Relaxed structures from a DFT study of Ti substituting for Al at the Σ3 (111)[1-10] symmetric tilt grain boundary in CsCl-type RuAl

They can include metastable forms and reference structures, such as a clean host or a free molecule. Learned potentials proposed many of the starting structures, and made any amorphous part.

A periodic cell (Al55Ru56Ti), relaxed in r2SCAN with the first 20 atoms held:
112
Lattice="8.4373 0 0 4.2186 7.3069 0 0 0 24.9677" pbc="T T T"
Al 4.219 1.218 0
Al 8.437 1.218 0
Al 6.328 4.871 0
Al 10.547 4.871 0
Ru 2.109 0 1.16
Ru 6.328 0 1.16
Ru 4.219 3.653 1.16
Ru 8.437 3.653 1.16
Al 2.109 2.436 1.958
Al 6.328 2.436 1.958
Al 4.219 6.089 1.958
Al 8.437 6.089 1.958
Al 2.109 2.436 23.01
Al 6.328 2.436 23.01
Al 4.219 6.089 23.01
Al 8.437 6.089 23.01
Ru 2.109 0 23.808
Ru 6.328 0 23.808
Ru 4.219 3.653 23.808
Ru 8.437 3.653 23.808
Ru 4.219 1.217 2.611
Ru 8.437 1.217 2.615
Ru 6.328 4.87 2.615
Ru 10.547 4.871 2.614
Al 8.438 3.652 3.748
Al 4.219 3.653 3.751
Al 6.328 7.305 3.751
Al 10.548 7.305 3.751
Ru 2.109 2.435 4.487
Ru 6.33 2.435 4.487
Ru 4.219 6.088 4.488
Ru 8.438 6.087 4.487
Al 4.219 1.218 5.33
Al 8.438 1.216 5.358
Al 6.327 4.872 5.357
Al 10.549 4.871 5.357
Ru 2.116 0.003 6.247
Ru 6.323 0.003 6.247
Ru 4.219 3.647 6.247
Ru 8.438 3.654 6.236
Al 2.104 2.44 7.11
Al 6.334 2.44 7.11
Al 4.22 6.091 7.114
Al 8.438 6.084 7.11
Ru 4.219 1.219 7.983
Ru 8.438 1.22 7.983
Ru 6.328 4.873 7.982
Ru 10.548 4.873 7.981
Al 2.106 0 8.749
Al 6.333 0 8.749
Al 4.22 3.66 8.749
Al 8.438 3.656 8.736
Ru 2.101 2.443 9.813
Ru 6.339 2.443 9.814
Ru 4.22 6.09 9.84
Ru 8.438 6.078 9.813
Ti 4.22 1.219 10.512
Al 8.439 1.228 10.521
Al 6.338 4.867 10.521
Al 10.539 4.867 10.521
Ru 4.22 3.689 11.341
Ru 6.3 7.29 11.339
Ru 10.577 7.29 11.34
Ru 8.439 3.654 11.353
Al 2.116 2.434 12.454
Al 6.322 2.435 12.454
Al 4.22 6.092 12.498
Al 8.438 6.099 12.453
Ru 2.115 0.005 13.663
Ru 6.322 0.005 13.663
Ru 4.218 3.649 13.663
Ru 8.437 3.655 13.678
Al 4.219 1.22 14.431
Al 8.437 1.21 14.446
Al 6.319 4.879 14.447
Al 10.555 4.878 14.446
Ru 2.104 2.442 15.088
Ru 6.333 2.442 15.088
Ru 4.218 6.092 15.114
Ru 8.437 6.086 15.088
Al 2.109 0.003 16.246
Al 6.328 0.003 16.246
Al 4.218 3.658 16.246
Al 8.437 3.657 16.253
Ru 4.218 1.221 16.968
Ru 8.437 1.222 16.978
Ru 6.329 4.874 16.979
Ru 10.545 4.874 16.978
Al 2.11 2.437 17.848
Al 6.327 2.437 17.848
Al 8.437 6.093 17.849
Al 4.218 6.092 17.851
Ru 2.11 0.002 18.73
Ru 6.327 0.001 18.731
Ru 4.218 3.654 18.731
Ru 8.437 3.655 18.733
Al 4.218 1.218 19.605
Al 8.437 1.217 19.61
Al 6.327 4.872 19.61
Al 10.547 4.872 19.61
Ru 2.11 2.435 20.48
Ru 6.328 2.435 20.48
Ru 4.218 6.088 20.48
Ru 8.437 6.089 20.48
Al 4.219 3.652 21.219
Al 8.437 3.652 21.22
Al 6.328 7.306 21.219
Al 10.546 7.306 21.219
Ru 4.218 1.217 22.354
Ru 8.437 1.217 22.355
Ru 6.328 4.871 22.355
Ru 10.546 4.871 22.355

A periodic cell (Al55Ru56Ti), relaxed in r2SCAN with the first 20 atoms held:
112
Lattice="8.4373 0 0 4.2186 7.3069 0 0 0 24.9677" pbc="T T T"
Al 4.219 1.218 0
Al 8.437 1.218 0
Al 6.328 4.871 0
Al 10.547 4.871 0
Ru 2.109 0 1.16
Ru 6.328 0 1.16
Ru 4.219 3.653 1.16
Ru 8.437 3.653 1.16
Al 2.109 2.436 1.958
Al 6.328 2.436 1.958
Al 4.219 6.089 1.958
Al 8.437 6.089 1.958
Al 2.109 2.436 23.01
Al 6.328 2.436 23.01
Al 4.219 6.089 23.01
Al 8.437 6.089 23.01
Ru 2.109 0 23.808
Ru 6.328 0 23.808
Ru 4.219 3.653 23.808
Ru 8.437 3.653 23.808
Ru 4.219 1.216 2.612
Ru 8.437 1.216 2.612
Ru 6.328 4.87 2.615
Ru 10.547 4.871 2.612
Al 4.22 3.652 3.748
Al 8.437 3.652 3.747
Al 6.328 7.304 3.747
Al 10.547 7.305 3.745
Ru 2.11 2.434 4.481
Ru 6.328 2.434 4.487
Ru 4.219 6.088 4.487
Ru 8.438 6.088 4.487
Al 4.218 1.218 5.353
Al 8.439 1.218 5.353
Al 6.329 4.87 5.356
Al 10.547 4.869 5.353
Ru 6.329 0 6.23
Ru 4.222 3.655 6.235
Ru 8.435 3.655 6.235
Ru 6.329 7.304 6.235
Al 2.11 2.437 7.083
Al 6.329 2.437 7.117
Al 4.22 6.09 7.117
Al 8.437 6.09 7.117
Ru 4.221 1.219 7.979
Ru 8.436 1.218 7.978
Ru 6.329 4.873 7.982
Ru 10.548 4.876 7.979
Al 6.329 0.003 8.722
Al 4.223 3.658 8.732
Al 8.435 3.658 8.731
Al 6.329 7.304 8.731
Ru 2.11 2.436 9.744
Ru 6.329 2.421 9.861
Ru 4.205 6.099 9.86
Ru 8.454 6.099 9.861
Al 4.192 1.235 10.526
Al 8.465 1.234 10.525
Al 10.548 4.84 10.527
Al 6.329 4.873 10.488
Ru 2.11 0.003 11.321
Ru 6.329 0.001 11.319
Ru 4.219 3.654 11.322
Ru 8.439 3.654 11.32
Ti 2.109 2.44 12.484
Al 6.328 2.441 12.484
Al 4.219 6.091 12.484
Al 8.437 6.091 12.484
Ru 2.108 0.003 13.647
Ru 6.327 0.001 13.649
Ru 4.216 3.653 13.648
Ru 8.437 3.654 13.646
Al 4.191 1.234 14.443
Al 8.463 1.235 14.442
Al 10.545 4.84 14.441
Al 6.327 4.873 14.479
Ru 6.326 2.421 15.108
Ru 4.202 6.099 15.107
Ru 8.451 6.099 15.107
Ru 2.108 2.436 15.224
Al 6.327 0.003 16.246
Al 4.221 3.658 16.236
Al 8.433 3.658 16.235
Al 6.327 7.304 16.237
Ru 4.219 1.218 16.99
Ru 8.434 1.219 16.989
Ru 6.327 4.873 16.986
Ru 10.545 4.876 16.988
Al 2.108 2.437 17.885
Al 6.327 2.437 17.851
Al 4.218 6.09 17.851
Al 8.436 6.09 17.851
Ru 6.327 0 18.738
Ru 4.221 3.655 18.733
Ru 8.434 3.655 18.733
Ru 6.327 7.304 18.733
Al 4.217 1.218 19.615
Al 8.438 1.218 19.615
Al 6.327 4.87 19.612
Al 10.546 4.869 19.614
Ru 2.108 2.434 20.487
Ru 6.327 2.433 20.481
Ru 4.218 6.088 20.481
Ru 8.437 6.088 20.481
Al 4.219 3.652 21.22
Al 8.436 3.652 21.22
Al 6.327 7.304 21.221
Al 10.546 7.305 21.223
Ru 4.219 1.216 22.356
Ru 8.436 1.216 22.355
Ru 6.328 4.87 22.353
Ru 10.546 4.871 22.356

A slab (Al55Ru56Ti, net moment 8.5 μB), relaxed in r2SCAN with the first 20 atoms held:
112
Lattice="8.4373 0 0 4.2186 7.3069 0 0 0 36.33" pbc="T T F"
Al 2.105 2.441 15.773
Al 6.323 2.441 15.773
Al 4.214 6.095 15.773
Al 8.433 6.095 15.773
Ru 2.105 0.006 16.574
Ru 6.323 0.006 16.574
Ru 4.214 3.659 16.574
Ru 8.433 3.659 16.574
Al 4.214 1.224 17.731
Al 8.433 1.224 17.731
Al 6.323 4.877 17.731
Al 10.542 4.877 17.731
Ru 2.105 0.006 18.892
Ru 6.323 0.006 18.892
Ru 4.214 3.659 18.892
Ru 8.433 3.659 18.892
Al 2.105 2.441 19.678
Al 6.323 2.441 19.678
Al 4.214 6.095 19.678
Al 8.433 6.095 19.678
Ru 2.154 0.063 6.43
Ru 4.161 3.627 6.526
Ru 8.295 3.625 6.479
Ru 10.656 7.267 6.48
Al 4.297 1.158 7.214
Al 8.505 1.224 7.218
Al 10.431 4.841 7.163
Al 6.267 4.963 7.2
Ru 2.173 2.459 7.907
Ru 6.363 2.483 7.887
Ru 4.108 6.076 7.899
Ru 8.429 6.07 7.963
Ti 6.322 7.306 8.917
Al 6.293 0.017 8.965
Al 4.23 3.668 8.989
Al 8.467 3.661 8.966
Ru 10.549 4.88 9.75
Ru 4.224 1.237 9.771
Ru 8.421 1.227 9.759
Ru 6.325 4.867 9.762
Al 2.103 2.445 10.61
Al 6.328 2.444 10.624
Al 4.213 6.096 10.611
Al 8.436 6.094 10.618
Ru 2.102 0.006 11.489
Ru 6.323 0.008 11.475
Ru 4.215 3.66 11.483
Ru 8.435 3.657 11.475
Al 4.214 1.223 12.39
Al 8.432 1.224 12.385
Al 6.325 4.878 12.385
Al 10.541 4.879 12.382
Ru 2.106 2.44 13.237
Ru 6.324 2.443 13.243
Ru 4.215 6.096 13.238
Ru 8.431 6.095 13.239
Al 2.104 0.006 13.987
Al 6.323 0.004 13.976
Al 4.212 3.661 13.98
Al 8.435 3.66 13.977
Ru 4.214 1.224 15.111
Ru 8.432 1.224 15.111
Ru 6.324 4.877 15.111
Ru 10.542 4.878 15.115
Ru 4.214 1.224 20.355
Ru 8.432 1.224 20.354
Ru 6.324 4.877 20.354
Ru 10.542 4.877 20.354
Al 2.105 0.005 21.483
Al 6.323 0.005 21.484
Al 4.214 3.659 21.483
Al 8.433 3.659 21.484
Ru 2.105 2.441 22.214
Ru 6.323 2.441 22.214
Ru 4.214 6.095 22.214
Ru 8.433 6.095 22.214
Al 4.214 1.223 23.08
Al 8.433 1.223 23.08
Al 6.323 4.877 23.08
Al 10.542 4.877 23.08
Ru 2.105 0.006 23.98
Ru 6.323 0.005 23.98
Ru 4.214 3.659 23.98
Ru 8.433 3.659 23.98
Al 2.105 2.441 24.809
Al 6.323 2.441 24.809
Al 4.214 6.094 24.809
Al 8.433 6.094 24.809
Ru 4.214 1.222 25.696
Ru 8.433 1.222 25.696
Ru 6.323 4.876 25.696
Ru 10.542 4.876 25.696
Al 2.105 0.004 26.571
Al 6.323 0.004 26.571
Al 4.214 3.658 26.571
Al 8.433 3.658 26.571
Ru 2.105 2.439 27.387
Ru 6.323 2.439 27.387
Ru 4.214 6.093 27.387
Ru 8.433 6.093 27.387
Al 4.214 1.222 28.25
Al 8.433 1.222 28.25
Al 6.323 4.876 28.25
Al 10.542 4.875 28.25
Ru 2.105 0.004 29.177
Ru 6.323 0.004 29.177
Ru 4.214 3.657 29.177
Ru 8.433 3.657 29.177
Al 2.105 2.438 29.837
Al 6.323 2.438 29.837
Al 4.214 6.091 29.837
Al 8.433 6.091 29.837

A slab (Al55Ru56Ti, net moment 7.2 μB), relaxed in r2SCAN with the first 20 atoms held:
112
Lattice="8.4373 0 0 4.2186 7.3069 0 0 0 36.33" pbc="T T F"
Al 2.105 2.441 15.773
Al 6.323 2.441 15.773
Al 4.214 6.095 15.773
Al 8.433 6.095 15.773
Ru 2.105 0.006 16.574
Ru 6.323 0.006 16.574
Ru 4.214 3.659 16.574
Ru 8.433 3.659 16.574
Al 4.214 1.224 17.731
Al 8.433 1.224 17.731
Al 6.323 4.877 17.731
Al 10.542 4.877 17.731
Ru 2.105 0.006 18.892
Ru 6.323 0.006 18.892
Ru 4.214 3.659 18.892
Ru 8.433 3.659 18.892
Al 2.105 2.441 19.678
Al 6.323 2.441 19.678
Al 4.214 6.095 19.678
Al 8.433 6.095 19.678
Ru 2.189 0.007 6.429
Ru 4.248 3.59 6.419
Ru 6.279 0.018 6.495
Ru 8.401 3.672 6.548
Al 8.484 1.168 7.217
Al 10.613 4.849 7.218
Al 6.248 4.914 7.222
Ti 4.172 1.262 7.271
Ru 6.372 2.445 7.898
Ru 8.452 6.056 7.887
Ru 2.076 2.453 7.968
Ru 4.191 6.106 7.989
Al 4.218 3.678 8.931
Al 6.308 7.299 8.934
Al 6.333 0.002 8.97
Al 8.438 3.658 9.006
Ru 4.212 1.226 9.754
Ru 8.433 1.224 9.774
Ru 6.328 4.875 9.767
Ru 10.541 4.877 9.774
Al 2.1 2.445 10.633
Al 6.328 2.444 10.619
Al 4.216 6.094 10.623
Al 8.433 6.09 10.617
Ru 2.113 0.006 11.466
Ru 6.315 0.01 11.477
Ru 4.217 3.651 11.465
Ru 8.431 3.66 11.493
Al 4.212 1.225 12.404
Al 8.435 1.22 12.387
Al 6.319 4.879 12.385
Al 10.546 4.877 12.387
Ru 2.104 2.442 13.245
Ru 6.325 2.442 13.242
Ru 4.213 6.095 13.24
Ru 8.433 6.094 13.241
Al 2.104 0.004 13.973
Al 6.324 0.006 13.979
Al 4.215 3.66 13.973
Al 8.432 3.659 13.986
Ru 4.214 1.224 15.112
Ru 8.433 1.223 15.11
Ru 6.322 4.878 15.11
Ru 10.544 4.878 15.11
Ru 4.214 1.224 20.355
Ru 8.433 1.224 20.355
Ru 6.324 4.877 20.354
Ru 10.542 4.877 20.355
Al 2.105 0.005 21.484
Al 6.323 0.005 21.484
Al 4.214 3.659 21.484
Al 8.433 3.659 21.483
Ru 2.105 2.441 22.214
Ru 6.324 2.441 22.214
Ru 4.214 6.095 22.214
Ru 8.433 6.095 22.214
Al 4.214 1.224 23.08
Al 8.433 1.224 23.08
Al 6.323 4.877 23.08
Al 10.542 4.877 23.08
Ru 2.105 0.006 23.98
Ru 6.323 0.006 23.98
Ru 4.214 3.659 23.98
Ru 8.433 3.659 23.98
Al 2.105 2.441 24.809
Al 6.323 2.441 24.809
Al 4.214 6.094 24.809
Al 8.433 6.094 24.809
Ru 4.214 1.222 25.696
Ru 8.433 1.222 25.696
Ru 6.323 4.876 25.696
Ru 10.542 4.876 25.696
Al 2.105 0.004 26.571
Al 6.323 0.004 26.571
Al 4.214 3.658 26.571
Al 8.433 3.658 26.571
Ru 2.105 2.439 27.387
Ru 6.323 2.439 27.387
Ru 4.214 6.093 27.387
Ru 8.433 6.093 27.387
Al 4.214 1.222 28.251
Al 8.433 1.222 28.251
Al 6.323 4.876 28.251
Al 10.542 4.876 28.251
Ru 2.105 0.004 29.178
Ru 6.323 0.004 29.177
Ru 4.214 3.658 29.178
Ru 8.433 3.658 29.178
Al 2.105 2.438 29.837
Al 6.323 2.438 29.837
Al 4.214 6.092 29.837
Al 8.433 6.092 29.837

A slab (Al55Ru56Ti, net moment 7.4 μB), relaxed in r2SCAN with the first 20 atoms held:
112
Lattice="8.4373 0 0 4.2186 7.3069 0 0 0 36.33" pbc="T T F"
Al 2.105 2.441 15.773
Al 6.323 2.441 15.773
Al 4.214 6.095 15.773
Al 8.433 6.095 15.773
Ru 2.105 0.006 16.574
Ru 6.323 0.006 16.574
Ru 4.214 3.659 16.574
Ru 8.433 3.659 16.574
Al 4.214 1.224 17.731
Al 8.433 1.224 17.731
Al 6.323 4.877 17.731
Al 10.542 4.877 17.731
Ru 2.105 0.006 18.892
Ru 6.323 0.006 18.892
Ru 4.214 3.659 18.892
Ru 8.433 3.659 18.892
Al 2.105 2.441 19.678
Al 6.323 2.441 19.678
Al 4.214 6.095 19.678
Al 8.433 6.095 19.678
Ru 8.364 3.699 6.395
Ru 2.082 0.065 6.508
Ru 4.152 3.65 6.505
Ru 10.673 7.236 6.48
Al 4.324 1.162 7.205
Al 8.41 1.33 7.229
Al 10.44 4.841 7.229
Ti 6.348 4.86 7.271
Ru 2.18 2.397 7.897
Ru 4.163 6.125 7.869
Ru 6.305 2.462 7.987
Ru 8.406 6.101 7.984
Al 8.46 3.644 8.919
Al 2.095 0.004 8.98
Al 6.301 0.02 8.966
Al 4.211 3.67 8.979
Ru 4.204 1.231 9.769
Ru 8.433 1.225 9.761
Ru 6.324 4.877 9.764
Ru 10.542 4.877 9.761
Al 2.101 2.444 10.614
Al 6.322 2.434 10.636
Al 4.206 6.1 10.616
Al 8.439 6.101 10.634
Ru 2.1 0 11.481
Ru 6.324 0.005 11.479
Ru 4.216 3.666 11.48
Ru 8.43 3.661 11.462
Al 4.215 1.224 12.386
Al 8.431 1.228 12.384
Al 6.326 4.876 12.408
Al 10.538 4.877 12.384
Ru 2.106 2.442 13.239
Ru 6.322 2.442 13.245
Ru 4.212 6.097 13.242
Ru 8.432 6.096 13.245
Al 2.103 0.008 13.981
Al 6.323 0.006 13.978
Al 4.212 3.66 13.981
Al 8.435 3.659 13.971
Ru 4.213 1.225 15.11
Ru 8.433 1.225 15.11
Ru 6.324 4.877 15.114
Ru 10.542 4.878 15.11
Ru 4.214 1.224 20.355
Ru 8.433 1.224 20.355
Ru 6.324 4.877 20.354
Ru 10.542 4.877 20.355
Al 2.105 0.005 21.483
Al 6.323 0.005 21.484
Al 4.214 3.659 21.484
Al 8.433 3.659 21.484
Ru 2.105 2.441 22.214
Ru 6.323 2.441 22.214
Ru 4.214 6.095 22.214
Ru 8.433 6.095 22.214
Al 4.214 1.224 23.08
Al 8.433 1.224 23.08
Al 6.323 4.877 23.08
Al 10.542 4.877 23.08
Ru 2.105 0.006 23.98
Ru 6.323 0.006 23.98
Ru 4.214 3.659 23.98
Ru 8.433 3.659 23.981
Al 2.105 2.441 24.809
Al 6.323 2.441 24.809
Al 4.214 6.094 24.809
Al 8.433 6.094 24.809
Ru 4.214 1.222 25.696
Ru 8.433 1.222 25.696
Ru 6.323 4.876 25.696
Ru 10.542 4.876 25.696
Al 2.105 0.004 26.571
Al 6.323 0.004 26.571
Al 4.214 3.658 26.571
Al 8.433 3.658 26.571
Ru 2.105 2.439 27.387
Ru 6.323 2.439 27.387
Ru 4.214 6.093 27.387
Ru 8.433 6.093 27.387
Al 4.214 1.222 28.251
Al 8.433 1.222 28.251
Al 6.323 4.876 28.251
Al 10.542 4.876 28.251
Ru 2.105 0.004 29.177
Ru 6.323 0.004 29.178
Ru 4.214 3.658 29.177
Ru 8.433 3.658 29.178
Al 2.105 2.438 29.837
Al 6.323 2.438 29.837
Al 4.214 6.092 29.837
Al 8.433 6.092 29.837

A slab (Al55Ru56Ti, net moment 9 μB), relaxed in r2SCAN with the first 20 atoms held:
112
Lattice="8.4373 0 0 4.2186 7.3069 0 0 0 36.33" pbc="T T F"
Al 2.105 2.441 15.773
Al 6.323 2.441 15.773
Al 4.214 6.095 15.773
Al 8.433 6.095 15.773
Ru 2.105 0.006 16.574
Ru 6.323 0.006 16.574
Ru 4.214 3.659 16.574
Ru 8.433 3.659 16.574
Al 4.214 1.224 17.731
Al 8.433 1.224 17.731
Al 6.323 4.877 17.731
Al 10.542 4.877 17.731
Ru 2.105 0.006 18.892
Ru 6.323 0.006 18.892
Ru 4.214 3.659 18.892
Ru 8.433 3.659 18.892
Al 2.105 2.441 19.678
Al 6.323 2.441 19.678
Al 4.214 6.095 19.678
Al 8.433 6.095 19.678
Ru 4.048 3.62 6.49
Ru 8.267 3.62 6.49
Ru 6.489 7.274 6.49
Ru 10.708 7.274 6.49
Al 4.371 1.216 7.216
Al 8.589 1.216 7.216
Al 6.167 4.87 7.217
Al 10.385 4.869 7.216
Ru 2.21 2.453 7.919
Ru 6.428 2.453 7.918
Ru 4.109 6.106 7.919
Ru 8.328 6.106 7.919
Al 2.059 0.011 8.976
Al 6.278 0.011 8.977
Al 4.26 3.665 8.976
Al 8.479 3.664 8.976
Ru 4.206 1.227 9.763
Ru 8.425 1.227 9.763
Ru 6.332 4.88 9.763
Ru 10.55 4.88 9.763
Al 2.102 2.443 10.619
Al 6.321 2.443 10.619
Al 4.217 6.097 10.619
Al 8.435 6.097 10.619
Ru 2.104 0.006 11.483
Ru 6.322 0.006 11.483
Ru 4.215 3.659 11.483
Ru 8.434 3.659 11.483
Al 4.215 1.224 12.383
Al 8.434 1.224 12.383
Al 6.322 4.878 12.384
Al 10.541 4.878 12.383
Ru 2.107 2.442 13.242
Ru 6.325 2.442 13.242
Ru 4.212 6.095 13.242
Ru 8.431 6.095 13.242
Al 2.103 0.006 13.98
Al 6.322 0.006 13.98
Al 4.216 3.66 13.98
Al 8.434 3.66 13.98
Ru 4.213 1.224 15.11
Ru 8.432 1.224 15.111
Ru 6.324 4.878 15.111
Ru 10.543 4.878 15.111
Ru 4.215 1.223 20.354
Ru 8.433 1.225 20.354
Ru 6.325 4.876 20.353
Ru 10.542 4.876 20.353
Al 2.106 0.004 21.485
Al 6.324 0.004 21.485
Al 4.215 3.657 21.485
Al 8.434 3.658 21.485
Ru 2.104 2.441 22.215
Ru 6.326 2.441 22.215
Ru 4.215 6.093 22.206
Ru 8.434 6.092 22.215
Al 4.216 1.222 23.066
Al 8.434 1.22 23.084
Al 6.324 4.876 23.084
Al 10.545 4.876 23.084
Ru 2.112 0.007 23.984
Ru 6.319 0.007 23.984
Ru 4.216 3.652 23.984
Ru 8.434 3.657 23.982
Al 2.104 2.44 24.813
Al 6.328 2.44 24.813
Al 4.216 6.094 24.783
Al 8.435 6.09 24.813
Ru 4.216 1.221 25.7
Ru 8.435 1.216 25.705
Ru 6.321 4.876 25.704
Ru 10.548 4.876 25.704
Al 2.112 0.006 26.573
Al 6.321 0.005 26.573
Al 4.216 3.65 26.574
Al 8.435 3.657 26.556
Ru 2.091 2.447 27.402
Ru 6.342 2.447 27.402
Ru 4.217 6.091 27.358
Ru 8.435 6.072 27.402
Ti 4.216 1.22 28.268
Al 8.435 1.223 28.255
Al 6.327 4.873 28.254
Al 10.544 4.873 28.254
Ru 4.217 3.691 29.181
Ru 8.435 3.658 29.195
Ru 6.295 7.291 29.18
Ru 10.575 7.291 29.18
Al 4.216 6.09 29.833
Al 2.131 2.424 29.87
Al 6.303 2.423 29.87
Al 8.435 6.12 29.87
